Relaxed surfaces of PdZn7Cd16Mg8O32 (C2/m)

Miller indices refer to the conventional cell with roughly a = 12.6 Å, b = 12.6 Å, c = 11.0 Å, beta = 124.8°. A slab's termination, or an adsorbate's site, needn't be the most stable one. Unless it was free, the lattice is the bulk crystal's, which may come from another functional.

A (001) slab (32 Cd, 16 Mg, 64 O, 2 Pd and 14 Zn atoms), relaxed in r2SCAN with the first 64 atoms held:
128
Lattice="8.9086 0 0 0.0193 8.9086 0 0 0 30.6686" pbc="T T F"
O 0.02 6.487 11.781
Cd 0.096 8.832 11.772
O 2.441 8.902 11.781
O 4.438 1.992 11.868
Zn 2.315 2.144 11.924
Cd 6.769 2.144 11.924
Zn 0.109 4.387 11.924
O 6.927 4.475 11.868
Cd 2.325 6.598 11.924
Zn 6.779 6.598 11.924
Zn 4.54 8.809 11.924
O 0.192 2.296 11.981
O 6.631 8.722 11.981
O 2.209 4.294 12.067
Cd 4.554 4.364 12.077
O 4.629 6.709 12.067
O 8.885 0.024 13.921
O 6.863 2.05 14.248
Mg 0.095 2.113 14.152
Cd 4.548 2.112 14.218
O 2.229 2.217 14.172
O 0.199 4.288 14.231
Mg 2.307 4.367 14.233
Cd 6.806 4.365 14.218
Cd 0.104 6.643 14.188
Mg 4.556 6.611 14.233
O 6.706 6.685 14.172
O 4.639 8.719 14.231
Cd 2.285 8.819 14.188
Mg 6.815 8.818 14.152
O 4.461 4.457 14.323
O 2.41 6.512 14.302
O 0.018 1.977 16.345
O 6.95 8.895 16.345
O 2.426 4.436 16.413
O 4.487 6.492 16.413
Cd 2.343 2.117 16.502
Zn 6.788 2.126 16.491
Cd 0.12 4.343 16.502
Zn 4.575 4.343 16.502
Zn 2.362 6.561 16.512
Cd 6.806 6.57 16.502
Pd 0.13 8.798 16.502
Cd 4.584 8.798 16.502
O 4.662 2.195 16.59
O 6.723 4.251 16.59
O 0.223 6.709 16.658
O 2.218 8.7 16.658
O 6.739 2.174 18.701
O 4.689 4.229 18.68
Cd 0.136 2.044 18.815
O 2.443 2.002 18.832
Mg 4.594 2.075 18.77
Cd 2.344 4.321 18.785
Mg 6.843 4.32 18.77
O 0.042 4.398 18.773
O 6.921 6.47 18.832
O 2.286 6.637 18.755
Cd 4.601 6.574 18.785
Cd 6.883 8.777 18.815
O 4.529 8.876 18.773
Mg 0.145 6.574 18.851
Mg 2.353 8.777 18.851
O 0.265 8.663 19.083
Pd 4.527 4.391 7.205
O 6.824 0.035 7.312
O 8.878 2.085 7.312
Cd 2.304 2.161 7.299
Cd 0.059 4.394 7.283
O 2.411 4.498 7.283
O 4.424 6.508 7.283
Cd 6.762 6.609 7.299
Cd 4.533 8.859 7.283
O 0.156 6.684 7.434
O 2.244 8.767 7.434
Zn 6.739 2.174 7.523
O 4.613 2.292 7.474
O 6.626 4.3 7.474
Zn 2.275 6.648 7.496
Zn 0.099 8.829 7.488
O 0.195 8.733 9.544
O 4.433 0.008 9.611
Cd 0.102 2.196 9.644
O 6.666 2.247 9.613
Cd 2.367 4.368 9.65
O 8.911 4.475 9.611
Mg 0.074 6.56 9.628
Cd 4.554 6.551 9.65
O 2.22 6.703 9.579
Mg 2.368 8.849 9.628
Cd 6.731 8.811 9.644
O 2.407 2.063 9.674
Mg 4.519 2.181 9.68
Mg 6.737 4.394 9.68
O 6.86 6.506 9.674
O 4.65 4.267 9.907
O 4.517 2.007 20.944
O 6.911 4.396 20.944
Cd 4.611 4.307 21.023
O 0.052 6.381 21.014
O 2.547 8.871 21.014
Zn 2.391 2.073 21.072
Cd 6.819 2.094 21.054
O 2.286 4.219 21.132
Zn 0.128 4.318 21.091
Zn 6.85 6.522 21.072
Cd 2.362 6.561 21.071
O 4.704 6.631 21.132
Zn 4.609 8.789 21.091
O 0.235 2.223 21.164
Cd 0.179 8.748 21.225
O 6.704 8.678 21.164
Mg 0.166 2.135 23.227
Mg 2.362 4.292 23.194
Mg 4.631 6.556 23.194
Mg 6.793 8.747 23.227
O 2.295 2.168 23.296
O 0.235 4.228 23.338
O 6.755 6.618 23.296
O 4.699 8.683 23.338
O 6.914 1.999 23.371
Cd 4.59 2.084 23.372
Cd 6.833 4.323 23.372
O 4.508 4.41 23.352
Cd 0.141 6.509 23.422
O 2.47 6.453 23.375
Cd 2.418 8.781 23.422
O 0.06 8.868 23.44

A (001) slab (32 Cd, 16 Mg, 64 O, 2 Pd and 14 Zn atoms), relaxed in r2SCAN with the first 64 atoms held:
128
Lattice="8.9086 0 0 0.0193 8.9086 0 0 0 30.8464" pbc="T T F"
O 6.816 0.037 11.831
O 8.876 2.093 11.831
O 2.431 4.496 11.764
O 4.426 6.487 11.764
Cd 2.287 2.171 11.92
Zn 6.751 2.162 11.931
Cd 0.065 4.399 11.92
Pd 4.519 4.399 11.92
Zn 2.288 6.635 11.909
Cd 6.752 6.626 11.92
Zn 0.075 8.853 11.92
Cd 4.529 8.853 11.92
O 0.162 6.705 12.009
O 2.223 8.761 12.009
O 4.612 2.311 12.077
O 6.607 4.301 12.077
O 2.239 6.684 14.12
O 0.189 8.739 14.098
O 4.431 -0.001 14.191
O 2.401 2.071 14.25
Cd 0.082 2.176 14.204
O 6.675 2.238 14.174
Cd 2.364 4.378 14.233
O 0.01 4.477 14.191
O 6.851 6.512 14.25
Mg 0.094 6.585 14.188
Cd 4.545 6.554 14.233
Mg 2.343 8.829 14.188
Cd 6.752 8.831 14.204
Mg 4.535 2.175 14.27
Mg 6.743 4.379 14.27
O 4.654 4.264 14.501
Cd 0.096 8.832 16.345
O 4.438 1.992 16.441
O 6.927 4.475 16.441
O 0.02 6.487 16.355
O 2.441 8.902 16.355
Zn 2.315 2.144 16.498
Cd 6.769 2.144 16.498
Zn 0.109 4.387 16.498
Cd 2.325 6.598 16.498
Zn 6.779 6.598 16.498
Zn 4.54 8.809 16.498
O 0.192 2.296 16.554
O 2.209 4.294 16.641
O 4.629 6.709 16.641
O 6.631 8.722 16.554
Cd 4.554 4.364 16.65
O 8.885 0.024 18.494
Mg 0.095 2.113 18.726
O 2.229 2.217 18.746
O 6.706 6.685 18.746
Mg 6.815 8.818 18.726
O 6.863 2.05 18.822
Cd 4.548 2.112 18.792
O 0.199 4.288 18.804
Mg 2.307 4.367 18.807
Cd 6.806 4.365 18.792
Cd 0.104 6.643 18.762
Mg 4.556 6.611 18.807
O 4.639 8.719 18.804
Cd 2.285 8.819 18.762
O 4.461 4.457 18.897
O 2.41 6.512 18.876
Cd 4.486 4.432 7.124
O 2.33 0.071 7.335
O 4.397 2.063 7.286
Cd 6.72 2.193 7.304
O 6.855 4.516 7.286
Cd 2.279 6.644 7.274
O 8.852 6.578 7.335
Cd 0.043 8.885 7.31
O 2.118 4.332 7.392
O 4.591 6.8 7.392
Zn 2.234 2.209 7.498
O 0.101 2.258 7.509
Zn 0.041 4.4 7.485
Zn 6.714 6.68 7.498
O 6.67 8.812 7.509
Zn 4.527 8.877 7.485
O 4.384 4.534 9.316
O 2.181 2.301 9.61
Cd 4.505 2.256 9.623
O 0.128 4.32 9.637
Mg 2.311 4.439 9.57
Cd 6.662 4.409 9.623
Mg 4.483 6.607 9.57
Cd 0.066 6.655 9.64
O 6.623 6.732 9.61
O 4.608 8.789 9.637
Cd 2.273 8.857 9.64
O 8.852 0.057 9.737
O 6.802 2.111 9.735
Mg 0.02 2.177 9.655
O 2.373 6.55 9.665
Mg 6.75 8.894 9.655
O 0.014 1.977 20.926
O 6.951 8.899 20.926
O 2.422 4.438 20.982
O 4.484 6.496 20.982
Cd 2.328 2.13 21.069
Zn 6.804 2.109 21.061
O 4.664 2.193 21.128
O 6.724 4.249 21.128
Cd 0.132 4.336 21.088
Zn 4.554 4.364 21.08
Zn 2.376 6.547 21.099
Cd 6.793 6.585 21.069
Pd 0.116 8.811 21.101
Cd 4.592 8.786 21.088
O 0.218 6.726 21.222
O 2.201 8.705 21.222
Mg 4.613 2.116 23.189
Mg 6.802 4.3 23.189
O 6.737 2.177 23.255
O 4.675 4.243 23.262
Mg 0.164 6.628 23.319
O 2.301 6.622 23.299
Mg 2.3 8.759 23.319
O 2.451 2.019 23.365
Cd 2.364 4.333 23.399
O 0.036 4.398 23.361
O 6.904 6.462 23.365
Cd 4.59 6.554 23.399
O 4.529 8.882 23.361
Cd 0.124 2.01 23.458
Cd 6.918 8.789 23.458
O 0.267 8.66 23.891
